Relaxed surfaces of Cd6GeO8 (Fm-3m)

Miller indices refer to the conventional cell with roughly a = 9.2 Å. A slab's termination, or an adsorbate's site, needn't be the most stable one. Unless it was free, the lattice is the bulk crystal's, which may come from another functional.

A (100) slab (18 Cd, 3 Ge and 24 O atoms), relaxed in r2SCAN with the first 15 atoms held:
45
Lattice="6.5495 0 0 0 6.5495 0 0 0 26.3357" pbc="T T F"
O 3.275 3.275 11.821
O 3.275 0 12.199
Cd 1.637 1.637 12.199
Cd 4.912 1.637 12.199
O 0 3.275 12.199
Cd 1.637 4.912 12.199
Cd 4.912 4.912 12.199
O 0 0 12.577
Ge 0 0 14.515
Cd 3.275 0 14.515
O 1.37 1.37 14.515
O 5.179 1.37 14.515
Cd 0 3.275 14.515
O 1.37 5.179 14.515
O 5.179 5.179 14.515
O 0 0 7.335
O 3.275 0 7.552
Cd 1.591 1.591 7.614
Cd 4.959 1.591 7.614
O 0 3.275 7.552
Cd 1.591 4.959 7.614
Cd 4.959 4.959 7.614
O 3.275 3.275 7.896
Cd 3.275 0 9.874
O 1.911 1.911 9.887
O 4.638 1.911 9.887
Cd 0 3.275 9.874
Ge 3.275 3.275 9.881
O 1.911 4.638 9.887
O 4.638 4.638 9.887
O 0 0 16.453
Cd 1.62 1.62 16.832
Cd 4.929 1.62 16.832
Cd 1.62 4.929 16.832
Cd 4.929 4.929 16.832
O 3.275 0 16.854
O 0 3.275 16.854
O 3.275 3.275 17.036
Ge 3.275 3.275 18.889
O 1.952 1.952 19.141
O 4.597 1.952 19.141
O 1.952 4.597 19.141
O 4.597 4.597 19.141
Cd 3.275 0 19.217
Cd 0 3.275 19.217

A (311) slab (48 Cd, 8 Ge and 64 O atoms), relaxed in r2SCAN:
120
Lattice="6.5495 0 0 0 21.7223 0 0 0 25.5509" pbc="T T F"
O 0.084 0.59 7.233
Cd 5.664 20.348 7.357
Cd 0.064 2.818 7.454
O 3.065 10.293 7.48
Cd 1.88 8.666 7.765
O 1.326 4.532 8.046
O 0.017 9.895 8.039
O 1.598 15.599 8.007
O 4.522 15.948 7.971
O 3.582 21.109 7.953
O 5.239 4.48 8.081
Cd 6.48 16.955 8.336
Cd 3.317 5.655 8.516
Cd 4.763 11.118 8.49
Cd 1.528 11.473 8.514
Ge 3.001 16.473 8.627
Cd 1.75 0.383 8.687
O 5.537 18.825 8.744
Ge 6.533 5.66 8.781
Cd 4.903 0.815 8.873
O 1.381 6.948 8.91
O 2.312 18.065 8.977
O 5.197 6.902 9.07
O 3.226 12.784 9.271
O 6.401 12.623 9.549
O 0.003 2.07 9.624
Cd 4.839 14.272 9.658
Cd 3.622 19.713 9.721
O 3.229 1.901 9.82
Cd 1.517 14.218 9.833
Cd 6.245 8.83 9.898
Cd 1.662 3.44 10.224
Cd 4.917 3.483 10.336
O 3.19 15.868 10.359
O 0.056 5.063 10.518
O 6.443 15.861 10.49
O 3.26 4.973 10.738
O 1.267 10.602 10.817
O 5.054 10.562 10.851
O 1.899 21.519 10.877
O 4.649 21.531 10.951
Cd 4.878 17.258 11.222
Cd 1.555 17.38 11.158
Ge 6.444 11.811 11.33
Cd 3.193 11.857 11.319
Cd 1.62 6.446 11.456
Cd 4.835 6.437 11.453
Cd 0.001 0.986 11.614
Ge 3.248 0.985 11.556
O 3.314 18.758 11.848
O 1.269 13.084 11.893
O 5.111 13.066 11.909
O 6.474 7.881 11.968
O 1.891 2.225 12.164
O 4.597 2.222 12.194
O 6.511 18.645 12.285
O 3.201 7.753 12.399
Cd 6.465 14.805 12.547
Cd 1.564 9.384 12.707
Cd 1.631 20.225 12.713
Cd 4.839 9.376 12.844
Cd 4.906 20.257 12.838
Cd 3.191 3.955 13.004
O 6.475 11.007 13.152
O 3.236 0.115 13.266
O 1.322 16.538 13.357
O 5.166 16.535 13.387
O 1.837 5.694 13.642
O 3.199 10.879 13.583
O 0.04 0.003 13.703
O 4.544 5.676 13.658
Cd 3.275 17.774 13.936
Ge 6.523 17.775 13.995
Cd 1.56 12.323 14.098
Cd 4.894 12.314 14.095
Ge 3.169 6.949 14.221
Cd 6.468 6.903 14.231
Cd 1.603 1.502 14.329
Cd 4.83 1.38 14.393
O 1.375 18.952 14.6
O 1.779 8.198 14.7
O 4.542 8.158 14.734
O 5.173 18.964 14.674
O 6.535 13.787 14.812
O 3.331 13.697 15.033
O 3.168 2.899 15.061
O 6.464 2.893 15.192
Cd 1.642 15.277 15.215
Cd 4.937 15.321 15.327
Cd 4.792 4.542 15.718
Cd 2.97 9.93 15.653
O 6.504 16.859 15.731
Cd 0.347 20.77 15.83
Cd 1.564 4.489 15.893
O 3.278 16.69 15.927
O 3.127 6.138 16.001
O 6.501 5.976 16.28
O 1.922 11.858 16.48
O 5.587 0.695 16.574
O 4.656 11.812 16.641
Cd 1.628 17.945 16.678
Ge 3.258 13.1 16.77
O 2.262 21.657 16.807
Ge 6.276 2.287 16.924
Cd 5.024 18.377 16.864
Cd 4.803 7.288 17.037
Cd 0.042 13.105 17.035
Cd 1.488 7.642 17.061
Cd 3.206 1.805 17.215
O 4.873 3.161 17.544
O 3.291 8.865 17.512
O 4.601 14.229 17.504
O 1.965 14.28 17.47
O 1.247 2.812 17.58
O 0.307 19.374 17.598
Cd 5.155 10.094 17.786
O 6.34 8.467 18.071
Cd 3.339 15.943 18.097
Cd 2.389 20.135 18.194
O 3.359 18.17 18.317

A (210) slab (30 Cd, 5 Ge and 40 O atoms), relaxed in r2SCAN with the first 29 atoms held:
75
Lattice="9.2624 0 0 -4.6312 10.3557 0 0 0 24.2069" pbc="T T F"
O 4.631 3.804 10.466
Cd 2.316 4.142 10.635
Cd 6.947 4.142 10.635
O -2.316 9.32 10.635
Cd 0 9.32 10.635
O 2.316 9.32 10.635
Cd 4.631 9.32 10.635
O 0 4.48 10.803
O 4.631 1.204 11.332
Cd 2.316 1.036 11.67
Cd 6.947 1.036 11.67
O -1.938 6.213 11.67
Ge 0 6.213 11.67
O 1.938 6.213 11.67
O 0 0.867 12.008
O 0 7.947 12.537
Cd 0 3.107 12.706
O 2.316 3.107 12.706
Cd 4.631 3.107 12.706
O 6.947 3.107 12.706
Cd -2.316 8.285 12.706
Cd 2.316 8.285 12.706
O 4.631 8.622 12.875
O 0 5.347 13.403
Ge 0 0 13.741
O 1.938 0 13.741
O 7.325 0 13.741
Cd -2.316 5.178 13.741
Cd 2.316 5.178 13.741
O 0 3.477 7.318
O -2.949 8.511 7.402
O 2.949 8.511 7.402
Cd 2.118 3.155 7.678
Cd 7.145 3.155 7.678
O 4.631 2.988 7.849
Ge 4.631 8.637 7.883
Cd -2.217 10.341 8.491
Cd 2.217 10.341 8.491
Cd 4.631 5.134 8.573
Cd 0 5.232 8.568
O 2.369 5.189 8.609
O 6.893 5.189 8.609
O 4.631 10.281 8.605
O 4.631 0.312 8.746
O 4.631 7.388 9.243
O 2.688 2.018 9.526
O 6.575 2.018 9.526
Ge 4.631 2.066 9.52
Cd -2.291 7.251 9.483
Cd 2.291 7.251 9.483
O 0 7.08 9.882
O 4.631 5.056 13.948
O 0 1.732 14.618
Cd 2.271 2.078 14.906
Cd 6.992 2.078 14.906
O -2.347 7.234 14.906
O 2.347 7.234 14.906
Cd 0 7.271 14.863
Cd 4.631 7.283 14.904
O 4.631 2.449 15.121
O 4.631 9.46 15.476
Ge 4.631 4.273 15.614
O 2.769 4.114 15.747
O 6.494 4.114 15.747
Cd -2.231 9.34 15.756
Cd 2.231 9.34 15.756
O 0 9.295 15.906
Cd 4.631 0.912 16.744
O 4.631 5.738 16.722
Cd 0 0.921 16.821
Cd -2.078 5.857 16.802
Cd 2.078 5.857 16.802
O 2.228 0.896 16.853
O 7.035 0.896 16.853
O 0 6.204 16.867

A (331) slab (30 Cd, 5 Ge and 40 O atoms), relaxed in r2SCAN with the first 30 atoms held:
75
Lattice="6.5495 0 0 3.2748 14.2743 0 0 0 25.0047" pbc="T T F"
Ge 3.275 5.259 10.649
Cd 6.55 5.259 10.649
Cd 4.912 12.396 10.649
Cd 8.187 12.396 10.649
O 3.275 3.373 11.093
O 6.55 3.005 11.18
O 5.179 10.204 11.44
O 7.92 10.204 11.44
Cd 6.55 0.751 11.711
Cd 4.912 7.888 11.711
Cd 8.187 7.888 11.711
O 1.904 5.573 11.982
O 4.645 5.573 11.982
O 3.275 12.772 12.242
O 6.55 12.404 12.329
Cd 1.637 3.381 12.774
Cd 4.912 3.381 12.774
Cd 3.275 10.518 12.774
Ge 6.55 10.518 12.774
O 6.55 8.632 13.218
O 3.275 8.264 13.305
O 1.37 1.188 13.565
O 5.179 1.188 13.565
Cd 3.275 6.01 13.836
Cd 4.912 13.147 13.836
Cd 8.187 13.147 13.836
O 5.179 10.832 14.107
O 7.92 10.832 14.107
O 3.275 3.756 14.367
O 6.55 3.389 14.454
O 4.388 13.722 7.272
Cd 3.35 4.181 7.617
Cd 4.807 11.598 7.613
O 7.745 8.866 7.887
O 4.726 9.391 8.046
O 3.347 2.139 8.116
O 6.658 2.019 8.157
Cd 6.516 14.224 8.341
Ge 0.232 0.298 8.535
Cd 8.115 6.97 8.544
Cd 4.832 7.308 8.584
Cd 2.723 9.905 8.817
O 6.51 12.093 8.977
O 1.919 4.953 9.208
O 4.643 5.07 9.188
O 3.29 11.857 9.239
O 5.236 0.116 9.447
Cd 6.431 9.806 9.535
Cd 1.702 2.619 9.622
Cd 4.982 2.551 9.561
O 1.418 0.315 9.924
O 6.485 7.424 10.109
O 3.224 7.143 10.177
Cd 3.274 1.573 14.83
Ge 6.556 1.567 14.945
Cd 4.881 8.741 14.989
Cd 8.215 8.74 14.989
O 6.55 13.585 15.205
O 1.821 6.452 15.502
O 4.728 6.453 15.502
O 3.278 13.893 15.479
O 1.409 1.808 16.214
O 5.143 1.806 16.206
Cd 6.55 11.241 16.162
Cd 1.592 4.071 16.279
Cd 4.959 4.071 16.274
O 6.548 9.053 16.417
Ge 3.274 6.667 16.577
O 3.273 8.402 16.745
Cd 5.029 14.027 16.927
Cd 8.075 14.025 16.923
Cd 6.549 6.974 16.958
O 6.549 4.965 17.43
O 3.275 5.153 17.446
O 6.552 12.769 17.769
